Relaxed crystal structures

SnSiO3 (R-3), relaxed in HSE06+D3:
{"group": "R-3", "cell": {"a": 4.666, "c": 20.444}, "sites": [["Sn", "6c", 0, 0, 0.1066], ["Si", "6c", 0, 0, 0.3332], ["O", "18f", 0.0004, 0.3713, 0.0476]]}

PbSiO3 (R-3), relaxed in HSE06+D3:
{"group": "R-3", "cell": {"a": 4.732, "c": 21.004}, "sites": [["Pb", "6c", 0, 0, 0.1064], ["Si", "6c", 0, 0, 0.3333], ["O", "18f", 0.0001, 0.3806, 0.0466]]}

PbSnO3 (R-3), relaxed in HSE06+D3:
{"group": "R-3", "cell": {"a": 5.5, "c": 19.932}, "sites": [["Sn", "6c", 0, 0, 0.1107], ["Pb", "6c", 0, 0, 0.333], ["O", "18f", 0.0013, 0.3376, 0.0581]]}

PbSnO3 (R-3), relaxed in HSE06+D3:
{"group": "R-3", "cell": {"a": 5.403, "c": 19.142}, "sites": [["Pb", "6c", 0, 0, 0.1165], ["Sn", "6c", 0, 0, 0.3342], ["O", "18f", 0.0014, 0.3636, 0.9416]]}
